Relaxed structures from a DFT study of these cases:
- tetrakis(dimethylamido)molybdenum adsorbed on a full inhibitor layer of acetic acid (bound by AcOH → C2H3O* + O* + ½ H2; 3.9 per nm²) on bare Mo(110)
- the reaction Mo(NMe2)4 → C8H23MoN4* + H* (by C-H scission; Mo(NMe2)4 = tetrakis(dimethylamido)molybdenum) at a full inhibitor layer of acetic acid (bound by AcOH → C2H3O* + O* + ½ H2; 3.9 per nm²) on bare Mo(110)
- the reaction Mo(NMe2)4 → Mo(NMe2)3* + NMe2* (Mo(NMe2)4 = tetrakis(dimethylamido)molybdenum) at a full inhibitor layer of acetic acid (bound by AcOH → C2H3O* + O* + ½ H2; 3.9 per nm²) on bare Mo(110)
- the reaction [O]* + Mo(NMe2)4 → NMe2* + [O]Mo(NMe2)3 (Mo(NMe2)4 = tetrakis(dimethylamido)molybdenum) at a full inhibitor layer of acetic acid (bound by AcOH → C2H3O* + O* + ½ H2; 3.9 per nm²) on bare Mo(110)
- tetrakis(dimethylamido)molybdenum adsorbed on a full inhibitor layer of acetic acid (bound by AcOH → C2H3O* + O* + ½ H2; 3.9 per nm²), less one molecule per cell, on bare Mo(110)
- the reaction Mo(NMe2)4 → Mo(NMe2)3* + NMe2* (Mo(NMe2)4 = tetrakis(dimethylamido)molybdenum) at a full inhibitor layer of acetic acid (bound by AcOH → C2H3O* + O* + ½ H2; 3.9 per nm²), less one molecule per cell, on bare Mo(110)

They can include metastable forms and reference structures, such as a clean host or a free molecule. Learned potentials proposed many of the starting structures, and made any amorphous part.

A slab (C20H42Mo89N4O12), relaxed in r2SCAN+rVV10 with the first 44 atoms held:
167
Lattice="12.9631 0 0 -6.1003 11.8623 0 0 0 30" pbc="T T F"
Mo 6.482 0 6
Mo 9.15 0.539 6
Mo 11.819 1.078 6
Mo 1.525 1.618 6
Mo 4.194 2.157 6
Mo 6.863 2.696 6
Mo 9.532 3.235 6
Mo -0.762 3.774 6
Mo 1.906 4.314 6
Mo 4.575 4.853 6
Mo 7.244 5.392 6
Mo -3.05 5.931 6
Mo -0.381 6.47 6
Mo 2.288 7.01 6
Mo 4.957 7.549 6
Mo 7.625 8.088 6
Mo -2.669 8.627 6
Mo 0 9.166 6
Mo 2.669 9.706 6
Mo 5.338 10.245 6
Mo -4.957 10.784 6
Mo -2.288 11.323 6
Mo 0 0 8.223
Mo 2.669 0.539 8.223
Mo 5.338 1.078 8.223
Mo 8.007 1.618 8.223
Mo 10.676 2.157 8.223
Mo 0.381 2.696 8.223
Mo 3.05 3.235 8.223
Mo 5.719 3.774 8.223
Mo 8.388 4.314 8.223
Mo -1.906 4.853 8.223
Mo 0.763 5.392 8.223
Mo 3.431 5.931 8.223
Mo 6.1 6.47 8.223
Mo 8.769 7.01 8.223
Mo -1.525 7.549 8.223
Mo 1.144 8.088 8.223
Mo 3.813 8.627 8.223
Mo 6.482 9.166 8.223
Mo -3.813 9.706 8.223
Mo -1.144 10.245 8.223
Mo 1.525 10.784 8.223
Mo 4.194 11.323 8.223
Mo 9.163 0.534 10.42
Mo 11.828 1.07 10.438
Mo 1.492 1.643 10.375
Mo 2.316 7.034 10.421
Mo 7.611 8.108 10.404
Mo 0.004 9.172 10.43
Mo 5.317 10.25 10.44
Mo -4.958 10.781 10.434
Mo -2.3 11.317 10.43
Mo 6.48 0.008 10.469
Mo 4.208 2.167 10.477
Mo 6.865 2.704 10.496
Mo 9.531 3.257 10.507
Mo -0.758 3.787 10.484
Mo 1.922 4.329 10.465
Mo 4.597 4.847 10.474
Mo 7.239 5.405 10.515
Mo 9.908 5.926 10.457
Mo -0.357 6.492 10.476
Mo 4.96 7.537 10.497
Mo -2.663 8.637 10.495
Mo 2.67 9.724 10.458
Mo 3.04 3.217 12.515
Mo 0.05 0.135 12.573
Mo 2.598 0.582 12.567
Mo 10.672 2.151 12.597
Mo 0.847 5.426 12.579
Mo 6.133 6.525 12.614
Mo -1.496 7.476 12.59
Mo 6.507 9.306 12.623
Mo 1.539 10.656 12.617
Mo 5.209 0.977 12.678
Mo 7.921 1.569 12.748
Mo 0.292 2.774 12.719
Mo 8.779 7.107 12.708
Mo 1.251 8.064 12.718
Mo 3.847 8.612 12.696
Mo -3.823 9.699 12.696
Mo -1.17 10.325 12.688
Mo 4.232 11.353 12.7
Mo 8.506 4.265 12.765
Mo -1.832 5.005 12.761
Mo 3.454 5.933 12.757
Mo 5.815 3.694 12.872
O 9.225 2.671 13.849
O 4.971 9.826 13.84
O 2.623 11.819 13.84
O -0.229 4.352 13.897
O 1.881 6.541 14.126
O 4.331 7.226 14.106
O 7.151 7.656 14.113
O -0.363 8.532 14.074
O 11.542 0.517 14.209
C 7.959 8.803 14.243
C 0.333 9.768 14.183
C -0.588 1.594 14.259
N 4.153 4.485 14.272
C -2.951 6.36 14.251
O -2.542 10.272 14.279
C -2.456 11.671 14.26
C 6.761 1.955 14.42
O 5.447 2.195 14.383
O 9.787 4.984 14.358
H 6.402 4.441 14.506
H 2.858 2.749 14.579
C 5.379 4.772 14.984
C 3.193 3.708 15.067
H 5.538 5.836 15.101
H 2.304 4.3 15.274
H 3.217 10.41 15.276
H -2.401 8.002 15.547
C -2.576 6.928 15.591
C 0.368 10.24 15.6
H 0.581 11.307 15.632
C 3.645 0.307 15.687
C -0.255 1.941 15.683
H 0.536 2.687 15.745
H 0.422 5.334 15.682
C 7.957 9.263 15.672
H 4.078 1.294 15.789
C 7.342 1.989 15.809
Mo 2.904 7.341 15.755
H -4.271 10.049 15.824
H 8.171 1.286 15.887
H 5.43 4.25 15.941
H 6.964 9.657 15.916
H 2.606 0.351 16.036
H 7.757 2.981 16.018
H 3.643 3.362 15.999
H -1.68 6.432 15.968
H -0.596 10.039 16.073
H 0.046 1.037 16.223
H -1.15 2.351 16.166
H 1.138 9.721 16.166
H -3.387 6.724 16.302
H 5.761 7.741 16.277
C 3.503 10.303 16.31
H -1.921 11.48 16.346
H 8.174 8.437 16.355
H 4.57 10.546 16.403
H 6.568 1.761 16.549
C 0.667 5.584 16.717
N 1.305 6.892 16.819
N 3.238 8.963 16.795
N 4.228 6.446 16.891
H 2.938 11.038 16.899
H 1.306 4.786 17.113
H 6.325 6.256 17.056
C 5.545 7.031 17.072
H -0.26 5.554 17.296
H -0.492 7.888 17.307
H 3.011 4.959 17.746
C 0.518 7.739 17.707
H 0.972 8.71 17.847
C 3.951 5.474 17.919
H 4.751 4.721 17.969
H 5.622 7.539 18.041
C 3.352 8.97 18.249
H 4.348 9.317 18.547
H 0.415 7.252 18.686
H 3.169 7.987 18.674
H 2.637 9.68 18.686
H 3.904 5.947 18.913

A slab (C12H18Mo88O12), relaxed in r2SCAN+rVV10 with the first 44 atoms held:
130
Lattice="12.9631 0 0 -6.1003 11.8623 0 0 0 25" pbc="T T F"
Mo 6.482 0 6
Mo 9.15 0.539 6
Mo 11.819 1.078 6
Mo 1.525 1.618 6
Mo 4.194 2.157 6
Mo 6.863 2.696 6
Mo 9.532 3.235 6
Mo -0.762 3.774 6
Mo 1.906 4.314 6
Mo 4.575 4.853 6
Mo 7.244 5.392 6
Mo -3.05 5.931 6
Mo -0.381 6.47 6
Mo 2.288 7.01 6
Mo 4.957 7.549 6
Mo 7.625 8.088 6
Mo -2.669 8.627 6
Mo 0 9.166 6
Mo 2.669 9.706 6
Mo 5.338 10.245 6
Mo -4.957 10.784 6
Mo -2.288 11.323 6
Mo 0 0 8.223
Mo 2.669 0.539 8.223
Mo 5.338 1.078 8.223
Mo 8.007 1.618 8.223
Mo 10.676 2.157 8.223
Mo 0.381 2.696 8.223
Mo 3.05 3.235 8.223
Mo 5.719 3.774 8.223
Mo 8.388 4.314 8.223
Mo -1.906 4.853 8.223
Mo 0.763 5.392 8.223
Mo 3.431 5.931 8.223
Mo 6.1 6.47 8.223
Mo 8.769 7.01 8.223
Mo -1.525 7.549 8.223
Mo 1.144 8.088 8.223
Mo 3.813 8.627 8.223
Mo 6.482 9.166 8.223
Mo -3.813 9.706 8.223
Mo -1.144 10.245 8.223
Mo 1.525 10.784 8.223
Mo 4.194 11.323 8.223
Mo 1.493 1.622 10.399
Mo 4.602 4.862 10.415
Mo 2.324 7.005 10.436
Mo 7.607 8.116 10.432
Mo 0.013 9.166 10.429
Mo -4.952 10.784 10.444
Mo -2.288 11.311 10.447
Mo 6.465 0.005 10.473
Mo 9.133 0.559 10.468
Mo 11.816 1.073 10.463
Mo 4.174 2.173 10.47
Mo 6.855 2.721 10.488
Mo 9.529 3.26 10.521
Mo -0.77 3.763 10.479
Mo 1.906 4.296 10.462
Mo 7.271 5.431 10.46
Mo 9.903 5.926 10.459
Mo -0.368 6.474 10.459
Mo 4.979 7.565 10.491
Mo -2.654 8.643 10.505
Mo 2.673 9.73 10.455
Mo 5.311 10.273 10.45
Mo 0.028 0.123 12.584
Mo 2.586 0.557 12.585
Mo 10.684 2.153 12.644
Mo 3.093 3.183 12.556
Mo 5.838 3.878 12.635
Mo 0.81 5.408 12.556
Mo 3.417 5.907 12.631
Mo -1.491 7.477 12.58
Mo 3.869 8.642 12.627
Mo 1.526 10.677 12.63
Mo 5.266 0.976 12.712
Mo 7.907 1.585 12.742
Mo 0.339 2.768 12.746
Mo -1.84 4.991 12.746
Mo 6.114 6.409 12.705
Mo 8.777 7.131 12.73
Mo 1.203 8.087 12.652
Mo 6.531 9.313 12.655
Mo -3.815 9.72 12.717
Mo 8.499 4.282 12.787
Mo -1.138 10.323 12.764
Mo 4.196 11.336 12.753
O 1.884 6.543 13.833
O 4.525 7.096 13.788
O 8.678 0.004 13.865
O 9.173 2.677 13.869
O -0.244 4.347 13.892
O 4.94 9.798 13.861
O 4.94 2.637 14.063
O 7.153 7.664 14.11
O -0.367 8.539 14.08
O 11.51 0.556 14.207
C 6.308 2.348 14.202
C 0.476 9.653 14.237
C -0.564 1.586 14.273
C -2.929 6.35 14.262
C 7.991 8.77 14.278
O -2.519 10.352 14.302
C -2.347 11.76 14.264
O 9.789 4.983 14.357
C 6.761 2.408 15.634
C -2.453 6.88 15.589
H -2.297 7.957 15.569
C 3.86 0.398 15.679
H 3.965 1.478 15.726
C -0.194 1.921 15.686
H 7.847 2.419 15.695
H 0.641 2.62 15.727
C 8.017 9.173 15.72
C 0.762 9.91 15.683
H 1.349 10.821 15.797
H -1.519 6.388 15.882
H -4.207 9.95 15.897
H 7.024 9.547 15.991
H 6.361 3.303 16.12
H 1.329 9.072 16.101
H 2.943 0.119 16.21
H 0.065 1.006 16.228
H 6.394 1.533 16.177
H -1.055 2.386 16.178
H -0.173 9.993 16.246
H -1.403 11.794 16.21
H -3.204 6.637 16.348
H 8.234 8.313 16.357

A slab (C12H18Mo88O12), relaxed in r2SCAN+rVV10 with the first 44 atoms held:
130
Lattice="12.9631 0 0 -6.1003 11.8623 0 0 0 25" pbc="T T F"
Mo 6.482 0 6
Mo 9.15 0.539 6
Mo 11.819 1.078 6
Mo 1.525 1.618 6
Mo 4.194 2.157 6
Mo 6.863 2.696 6
Mo 9.532 3.235 6
Mo -0.762 3.774 6
Mo 1.906 4.314 6
Mo 4.575 4.853 6
Mo 7.244 5.392 6
Mo -3.05 5.931 6
Mo -0.381 6.47 6
Mo 2.288 7.01 6
Mo 4.957 7.549 6
Mo 7.625 8.088 6
Mo -2.669 8.627 6
Mo 0 9.166 6
Mo 2.669 9.706 6
Mo 5.338 10.245 6
Mo -4.957 10.784 6
Mo -2.288 11.323 6
Mo 0 0 8.223
Mo 2.669 0.539 8.223
Mo 5.338 1.078 8.223
Mo 8.007 1.618 8.223
Mo 10.676 2.157 8.223
Mo 0.381 2.696 8.223
Mo 3.05 3.235 8.223
Mo 5.719 3.774 8.223
Mo 8.388 4.314 8.223
Mo -1.906 4.853 8.223
Mo 0.763 5.392 8.223
Mo 3.431 5.931 8.223
Mo 6.1 6.47 8.223
Mo 8.769 7.01 8.223
Mo -1.525 7.549 8.223
Mo 1.144 8.088 8.223
Mo 3.813 8.627 8.223
Mo 6.482 9.166 8.223
Mo -3.813 9.706 8.223
Mo -1.144 10.245 8.223
Mo 1.525 10.784 8.223
Mo 4.194 11.323 8.223
Mo 1.889 4.325 10.422
Mo 4.602 4.848 10.426
Mo 9.896 5.93 10.44
Mo 2.32 7.002 10.423
Mo 0.023 9.155 10.386
Mo 0.38 11.834 10.434
Mo 9.144 0.561 10.479
Mo 11.828 1.079 10.47
Mo 1.535 1.629 10.451
Mo 4.186 2.165 10.463
Mo 6.855 2.707 10.456
Mo 9.516 3.25 10.511
Mo -0.767 3.762 10.454
Mo 7.264 5.415 10.456
Mo -0.387 6.479 10.462
Mo 4.985 7.556 10.501
Mo 7.629 8.11 10.465
Mo -2.648 8.65 10.51
Mo 2.69 9.715 10.454
Mo 5.33 10.267 10.462
Mo -4.916 10.798 10.473
Mo -2.289 11.342 10.501
Mo 0.785 5.429 12.549
Mo 0.016 0.141 12.567
Mo 3.076 3.287 12.577
Mo 5.738 3.815 12.608
Mo 3.384 5.918 12.645
Mo -1.534 7.585 12.633
Mo 1.206 8.085 12.613
Mo 3.882 8.649 12.629
Mo 1.475 10.724 12.63
Mo 5.384 1.105 12.661
Mo 7.959 1.563 12.697
Mo 10.678 2.196 12.688
Mo 0.272 2.804 12.711
Mo 8.427 4.243 12.676
Mo -1.83 4.937 12.67
Mo 6.046 6.447 12.669
Mo 8.824 7.086 12.732
Mo 6.58 9.275 12.695
Mo -3.915 9.818 12.747
Mo -1.096 10.279 12.749
Mo 2.689 0.641 12.759
Mo 4.215 11.293 12.756
O 8.701 0.01 13.847
O 1.841 6.561 13.844
O 4.501 7.088 13.815
O 9.111 2.734 13.885
O -0.264 4.367 13.9
O 4.97 9.781 13.878
C 4.586 2.46 14.12
O 9.449 5.49 14.141
O 7.157 7.637 14.103
O -0.367 8.622 14.134
O 11.509 0.591 14.175
C -0.495 1.569 14.25
C -2.455 6.412 14.227
C 0.642 9.576 14.248
O 3.231 2.146 14.307
C 8.141 8.618 14.296
C -2.04 11.265 14.327
O -3.414 11.139 14.369
H 5.96 3.963 14.935
C 5.177 3.243 15.265
H 5.625 0.071 15.668
C -0.028 1.812 15.65
H 0.804 2.516 15.668
C -1.998 6.526 15.65
C 1.153 9.66 15.656
C -1.532 11.67 15.682
H 4.404 3.819 15.782
H -1.305 7.353 15.782
C 8.366 8.835 15.763
H 1.874 10.471 15.753
H -1.483 5.598 15.922
H 1.648 8.715 15.905
H 5.695 2.583 15.969
H -3.61 9.247 15.958
H 3.98 0.642 16.071
H 0.295 0.867 16.101
H 7.621 9.542 16.143
H -0.852 2.219 16.246
H -2.854 6.646 16.317
H 8.24 7.893 16.302
H 0.337 9.808 16.367
H -1.674 10.826 16.368

A slab (C20H42Mo89N4O12), relaxed in r2SCAN+rVV10 with the first 44 atoms held:
167
Lattice="12.9631 0 0 -6.1003 11.8623 0 0 0 30" pbc="T T F"
Mo 6.482 0 6
Mo 9.15 0.539 6
Mo 11.819 1.078 6
Mo 1.525 1.618 6
Mo 4.194 2.157 6
Mo 6.863 2.696 6
Mo 9.532 3.235 6
Mo -0.762 3.774 6
Mo 1.906 4.314 6
Mo 4.575 4.853 6
Mo 7.244 5.392 6
Mo -3.05 5.931 6
Mo -0.381 6.47 6
Mo 2.288 7.01 6
Mo 4.957 7.549 6
Mo 7.625 8.088 6
Mo -2.669 8.627 6
Mo 0 9.166 6
Mo 2.669 9.706 6
Mo 5.338 10.245 6
Mo -4.957 10.784 6
Mo -2.288 11.323 6
Mo 0 0 8.223
Mo 2.669 0.539 8.223
Mo 5.338 1.078 8.223
Mo 8.007 1.618 8.223
Mo 10.676 2.157 8.223
Mo 0.381 2.696 8.223
Mo 3.05 3.235 8.223
Mo 5.719 3.774 8.223
Mo 8.388 4.314 8.223
Mo -1.906 4.853 8.223
Mo 0.763 5.392 8.223
Mo 3.431 5.931 8.223
Mo 6.1 6.47 8.223
Mo 8.769 7.01 8.223
Mo -1.525 7.549 8.223
Mo 1.144 8.088 8.223
Mo 3.813 8.627 8.223
Mo 6.482 9.166 8.223
Mo -3.813 9.706 8.223
Mo -1.144 10.245 8.223
Mo 1.525 10.784 8.223
Mo 4.194 11.323 8.223
Mo 1.546 1.628 10.443
Mo 6.861 2.705 10.449
Mo -0.761 3.739 10.41
Mo 1.9 4.31 10.422
Mo 4.606 4.847 10.428
Mo 9.875 5.928 10.444
Mo 2.315 6.998 10.424
Mo 0.024 9.144 10.39
Mo 0.381 11.829 10.429
Mo 9.151 0.575 10.498
Mo 11.825 1.071 10.497
Mo 4.177 2.152 10.458
Mo 9.499 3.265 10.459
Mo 7.256 5.431 10.473
Mo -0.383 6.465 10.465
Mo 4.972 7.567 10.483
Mo 7.628 8.11 10.469
Mo -2.646 8.634 10.499
Mo 2.685 9.727 10.451
Mo 5.343 10.278 10.479
Mo -4.916 10.805 10.476
Mo -2.287 11.325 10.492
Mo 0.784 5.398 12.55
Mo 5.375 1.087 12.644
Mo 0.336 2.747 12.634
Mo 3.12 3.278 12.625
Mo 5.699 3.794 12.573
Mo -1.84 4.876 12.648
Mo 3.37 5.904 12.639
Mo -1.568 7.563 12.601
Mo 1.212 8.078 12.621
Mo 3.875 8.635 12.604
Mo 1.489 10.71 12.635
Mo 0.035 0.173 12.67
Mo 7.944 1.557 12.703
Mo 10.589 2.314 12.733
Mo 6.051 6.489 12.661
Mo 6.564 9.292 12.676
Mo -3.916 9.792 12.72
Mo -1.096 10.261 12.736
Mo 2.638 0.648 12.768
Mo 8.385 4.29 12.763
Mo 8.893 7.026 12.774
Mo 4.227 11.279 12.795
H 6.669 4.887 13.753
O 4.455 7.071 13.831
O 8.694 0.009 13.878
O -0.224 4.289 13.863
O 1.808 6.549 13.863
O 4.947 9.734 13.875
O 9.017 2.73 13.965
O 7.03 7.758 14.111
O -0.395 8.558 14.125
C 11.933 1.583 14.234
C 4.636 2.375 14.172
C 0.565 9.572 14.235
O 11.692 0.204 14.269
O 3.248 2.134 14.335
C -2.659 5.926 14.269
C 8.18 8.556 14.267
O -3.439 11.105 14.343
C -2.065 11.217 14.318
O 8.944 5.645 14.372
H 6.354 2.753 15.416
C 5.27 2.879 15.45
H 2.603 5.052 15.495
H -0.983 6.512 15.468
C -0.674 2.043 15.627
H 5.061 3.938 15.616
C -2.028 6.236 15.595
H 5.54 0.027 15.732
H -0.486 3.113 15.659
C -4.519 8.788 15.727
C 1.02 9.734 15.657
C -1.602 11.578 15.7
H 4.063 8.153 15.84
H 1.543 10.683 15.779
H 1.717 8.927 15.898
H -3.511 9.167 15.885
H 0.208 1.505 15.995
H 5.982 6.814 15.995
H 3.855 0.502 16.104
H -2.548 7.036 16.13
H 7.743 9.532 16.123
H -2.069 5.327 16.208
H 11.444 1.801 16.283
H 4.876 2.313 16.302
H 7.071 5.331 16.305
H 1.001 6.847 16.297
H 8.314 7.852 16.281
H 5.421 9.193 16.264
H 3.783 9.842 16.322
H -1.729 10.697 16.342
H 0.181 9.673 16.354
C 4.384 8.949 16.515
C 2.575 4.778 16.557
C 6.228 5.951 16.601
H 1.665 4.185 16.71
H 3.435 4.159 16.79
C 1.243 6.613 17.339
N 2.546 5.963 17.405
N 5.515 5.66 17.647
H 0.461 5.945 17.724
H 6.693 3.926 17.9
H 1.24 7.536 17.923
N 4.28 8.537 17.91
H 5.011 3.781 18.447
C 5.873 4.449 18.395
Mo 3.964 6.719 18.428
H 5.564 10.018 18.674
H 3.846 10.446 18.665
C 4.552 9.623 18.83
H 6.168 4.715 19.412
H 1.88 4.859 19.855
H 4.457 9.295 19.867
N 3.468 6.159 20.21
C 2.502 5.193 20.683
H 5.121 7.318 20.792
H 2.996 4.316 21.124
C 4.318 6.716 21.241
H 1.857 5.633 21.455
H 4.804 5.925 21.828
H 3.763 7.364 21.931

A slab (C20H42Mo89N4O12), relaxed in r2SCAN+rVV10 with the first 44 atoms held:
167
Lattice="12.9631 0 0 -6.1003 11.8623 0 0 0 30" pbc="T T F"
Mo 6.482 0 6
Mo 9.15 0.539 6
Mo 11.819 1.078 6
Mo 1.525 1.618 6
Mo 4.194 2.157 6
Mo 6.863 2.696 6
Mo 9.532 3.235 6
Mo -0.762 3.774 6
Mo 1.906 4.314 6
Mo 4.575 4.853 6
Mo 7.244 5.392 6
Mo -3.05 5.931 6
Mo -0.381 6.47 6
Mo 2.288 7.01 6
Mo 4.957 7.549 6
Mo 7.625 8.088 6
Mo -2.669 8.627 6
Mo 0 9.166 6
Mo 2.669 9.706 6
Mo 5.338 10.245 6
Mo -4.957 10.784 6
Mo -2.288 11.323 6
Mo 0 0 8.223
Mo 2.669 0.539 8.223
Mo 5.338 1.078 8.223
Mo 8.007 1.618 8.223
Mo 10.676 2.157 8.223
Mo 0.381 2.696 8.223
Mo 3.05 3.235 8.223
Mo 5.719 3.774 8.223
Mo 8.388 4.314 8.223
Mo -1.906 4.853 8.223
Mo 0.763 5.392 8.223
Mo 3.431 5.931 8.223
Mo 6.1 6.47 8.223
Mo 8.769 7.01 8.223
Mo -1.525 7.549 8.223
Mo 1.144 8.088 8.223
Mo 3.813 8.627 8.223
Mo 6.482 9.166 8.223
Mo -3.813 9.706 8.223
Mo -1.144 10.245 8.223
Mo 1.525 10.784 8.223
Mo 4.194 11.323 8.223
Mo 6.861 2.701 10.448
Mo 1.895 4.321 10.43
Mo 4.608 4.848 10.429
Mo 9.888 5.929 10.446
Mo 2.317 7.004 10.422
Mo 0.022 9.154 10.382
Mo 2.686 9.715 10.45
Mo 0.378 11.837 10.432
Mo 9.147 0.56 10.478
Mo 11.829 1.076 10.473
Mo 1.536 1.631 10.455
Mo 4.183 2.165 10.461
Mo 9.521 3.243 10.497
Mo -0.77 3.757 10.457
Mo 7.268 5.419 10.46
Mo -0.387 6.474 10.46
Mo 4.982 7.557 10.488
Mo 7.63 8.114 10.468
Mo -2.649 8.649 10.504
Mo 5.335 10.264 10.461
Mo -4.92 10.796 10.465
Mo -2.287 11.341 10.498
Mo 0.778 5.429 12.549
Mo 0.016 0.13 12.571
Mo 3.11 3.295 12.614
Mo 5.724 3.803 12.589
Mo -1.534 7.597 12.619
Mo 1.213 8.084 12.618
Mo 3.901 8.637 12.61
Mo 1.462 10.73 12.622
Mo 5.381 1.119 12.673
Mo 7.95 1.558 12.7
Mo 10.652 2.228 12.699
Mo 0.287 2.804 12.697
Mo 8.442 4.239 12.708
Mo -1.838 4.936 12.685
Mo 3.384 5.914 12.65
Mo 6.038 6.486 12.668
Mo 6.588 9.265 12.71
Mo -3.922 9.833 12.728
Mo -1.101 10.282 12.74
Mo 4.199 11.284 12.734
Mo 2.677 0.653 12.755
Mo 8.86 7.089 12.761
H 6.791 4.888 13.719
O 9.097 2.71 13.923
O -0.244 4.358 13.917
O 1.822 6.566 13.865
O 4.469 7.08 13.852
O 4.953 9.788 13.883
O 2.592 11.857 13.851
O 11.462 0.623 14.126
O -0.382 8.614 14.143
C -0.489 1.558 14.223
C 4.596 2.43 14.19
O 9.37 5.565 14.207
C -2.407 6.342 14.222
O 7.099 7.703 14.15
C 0.639 9.567 14.233
O 3.216 2.129 14.328
C 8.206 8.577 14.281
C -2.06 11.246 14.32
O -3.437 11.142 14.358
H 6.148 3.39 15.354
C 5.126 3.027 15.471
H 2.074 4.306 15.532
C -0.023 1.723 15.638
C -1.861 6.418 15.616
H -0.882 6.894 15.609
C 1.154 9.67 15.638
H 5.577 0.047 15.699
H 0.917 2.273 15.663
C -4.453 8.793 15.736
H 1.952 10.413 15.694
C -1.567 11.598 15.694
H 4.488 3.858 15.792
H 3.938 8.427 15.761
H 1.549 8.694 15.947
H -3.439 9.166 15.871
H -1.762 5.397 16.004
H 6.322 6.603 16.002
H 3.904 0.521 16.122
H 0.135 0.739 16.094
H 1.73 5.93 16.069
H -0.776 2.266 16.221
H 7.825 9.535 16.162
H 5.134 2.271 16.267
H -2.525 6.975 16.285
H 8.393 7.854 16.288
H 0.359 9.945 16.337
H -1.677 10.712 16.335
C 1.647 4.864 16.375
H 5.565 8.688 16.387
H 0.583 4.627 16.462
C 4.563 8.346 16.649
C 5.588 6.217 16.704
H 5.641 5.187 17.036
H 2.992 2.666 17.149
N 4.597 6.95 17.096
H 4.154 8.977 17.441
N 2.388 4.622 17.607
H -0.34 8.166 17.667
H -0.094 6.427 17.854
C 2.6 3.245 17.991
Mo 2.922 6.349 18.11
H 1.65 2.791 18.295
C 0.094 7.396 18.315
N 1.515 7.613 18.494
H 1.563 9.72 18.5
H 3.302 3.197 18.824
C 1.828 8.871 19.142
H -0.426 7.431 19.282
H 5.621 7.202 19.355
H 2.897 8.936 19.363
N 3.849 6.155 19.79
H 1.281 8.968 20.089
C 5.113 6.744 20.2
H 2.235 5.092 20.605
H 5.777 5.985 20.634
C 3.187 5.522 20.919
H 4.954 7.509 20.973
H 3.808 4.72 21.34
H 2.994 6.245 21.724

A slab (C12H18Mo88O12), relaxed in r2SCAN+rVV10 with the first 44 atoms held:
130
Lattice="12.9631 0 0 -6.1003 11.8623 0 0 0 25" pbc="T T F"
Mo 6.482 0 6
Mo 9.15 0.539 6
Mo 11.819 1.078 6
Mo 1.525 1.618 6
Mo 4.194 2.157 6
Mo 6.863 2.696 6
Mo 9.532 3.235 6
Mo -0.762 3.774 6
Mo 1.906 4.314 6
Mo 4.575 4.853 6
Mo 7.244 5.392 6
Mo -3.05 5.931 6
Mo -0.381 6.47 6
Mo 2.288 7.01 6
Mo 4.957 7.549 6
Mo 7.625 8.088 6
Mo -2.669 8.627 6
Mo 0 9.166 6
Mo 2.669 9.706 6
Mo 5.338 10.245 6
Mo -4.957 10.784 6
Mo -2.288 11.323 6
Mo 0 0 8.223
Mo 2.669 0.539 8.223
Mo 5.338 1.078 8.223
Mo 8.007 1.618 8.223
Mo 10.676 2.157 8.223
Mo 0.381 2.696 8.223
Mo 3.05 3.235 8.223
Mo 5.719 3.774 8.223
Mo 8.388 4.314 8.223
Mo -1.906 4.853 8.223
Mo 0.763 5.392 8.223
Mo 3.431 5.931 8.223
Mo 6.1 6.47 8.223
Mo 8.769 7.01 8.223
Mo -1.525 7.549 8.223
Mo 1.144 8.088 8.223
Mo 3.813 8.627 8.223
Mo 6.482 9.166 8.223
Mo -3.813 9.706 8.223
Mo -1.144 10.245 8.223
Mo 1.525 10.784 8.223
Mo 4.194 11.323 8.223
Mo 1.536 1.629 10.45
Mo 1.888 4.325 10.422
Mo 4.602 4.848 10.426
Mo 9.894 5.932 10.441
Mo 2.32 7.002 10.424
Mo 0.023 9.153 10.385
Mo 0.381 11.835 10.433
Mo 9.144 0.561 10.479
Mo 11.827 1.08 10.469
Mo 4.187 2.166 10.463
Mo 6.856 2.707 10.455
Mo 9.514 3.25 10.511
Mo -0.767 3.76 10.453
Mo 7.263 5.415 10.456
Mo -0.388 6.477 10.462
Mo 4.985 7.556 10.5
Mo 7.63 8.112 10.466
Mo -2.647 8.65 10.51
Mo 2.689 9.715 10.453
Mo 5.33 10.267 10.462
Mo -4.915 10.798 10.472
Mo -2.289 11.341 10.502
Mo 0.015 0.141 12.566
Mo 3.074 3.288 12.576
Mo 5.743 3.818 12.609
Mo 0.784 5.429 12.55
Mo 3.384 5.919 12.644
Mo -1.539 7.587 12.635
Mo 1.201 8.086 12.612
Mo 3.881 8.65 12.628
Mo 1.475 10.725 12.63
Mo 5.383 1.104 12.659
Mo 7.959 1.565 12.698
Mo 10.678 2.195 12.689
Mo 0.275 2.801 12.71
Mo 8.424 4.246 12.681
Mo -1.827 4.927 12.669
Mo 6.046 6.448 12.668
Mo 8.82 7.084 12.727
Mo 6.579 9.279 12.694
Mo -3.913 9.817 12.749
Mo -1.093 10.278 12.747
Mo 2.685 0.644 12.759
Mo 4.213 11.294 12.755
O 8.698 0.011 13.849
O 1.84 6.562 13.842
O 4.501 7.088 13.813
O 9.113 2.737 13.888
O -0.26 4.362 13.898
O 4.968 9.781 13.878
C 4.59 2.462 14.116
O 9.426 5.523 14.143
O 7.154 7.642 14.098
O -0.366 8.62 14.138
O 11.505 0.593 14.175
C -0.496 1.568 14.25
C -2.422 6.383 14.221
C 0.641 9.576 14.249
O 3.236 2.151 14.308
C 8.143 8.618 14.296
C -2.031 11.27 14.324
O -3.406 11.143 14.366
H 5.975 3.959 14.928
C 5.186 3.245 15.259
C -0.026 1.807 15.65
C -1.932 6.456 15.635
H 5.635 0.078 15.663
H 0.805 2.512 15.668
H -1.026 7.054 15.705
C 1.153 9.664 15.655
C -1.522 11.677 15.677
H 4.418 3.826 15.777
C 8.362 8.824 15.765
H 1.864 10.484 15.753
H 1.663 8.726 15.901
H 5.7 2.583 15.963
H -1.713 5.441 15.981
H -3.641 9.295 15.962
H 3.989 0.648 16.069
H 0.298 0.862 16.097
H -0.849 2.212 16.248
H 7.574 9.473 16.161
H -2.697 6.881 16.29
H 8.298 7.867 16.287
H 0.337 9.797 16.369
H -1.662 10.832 16.363
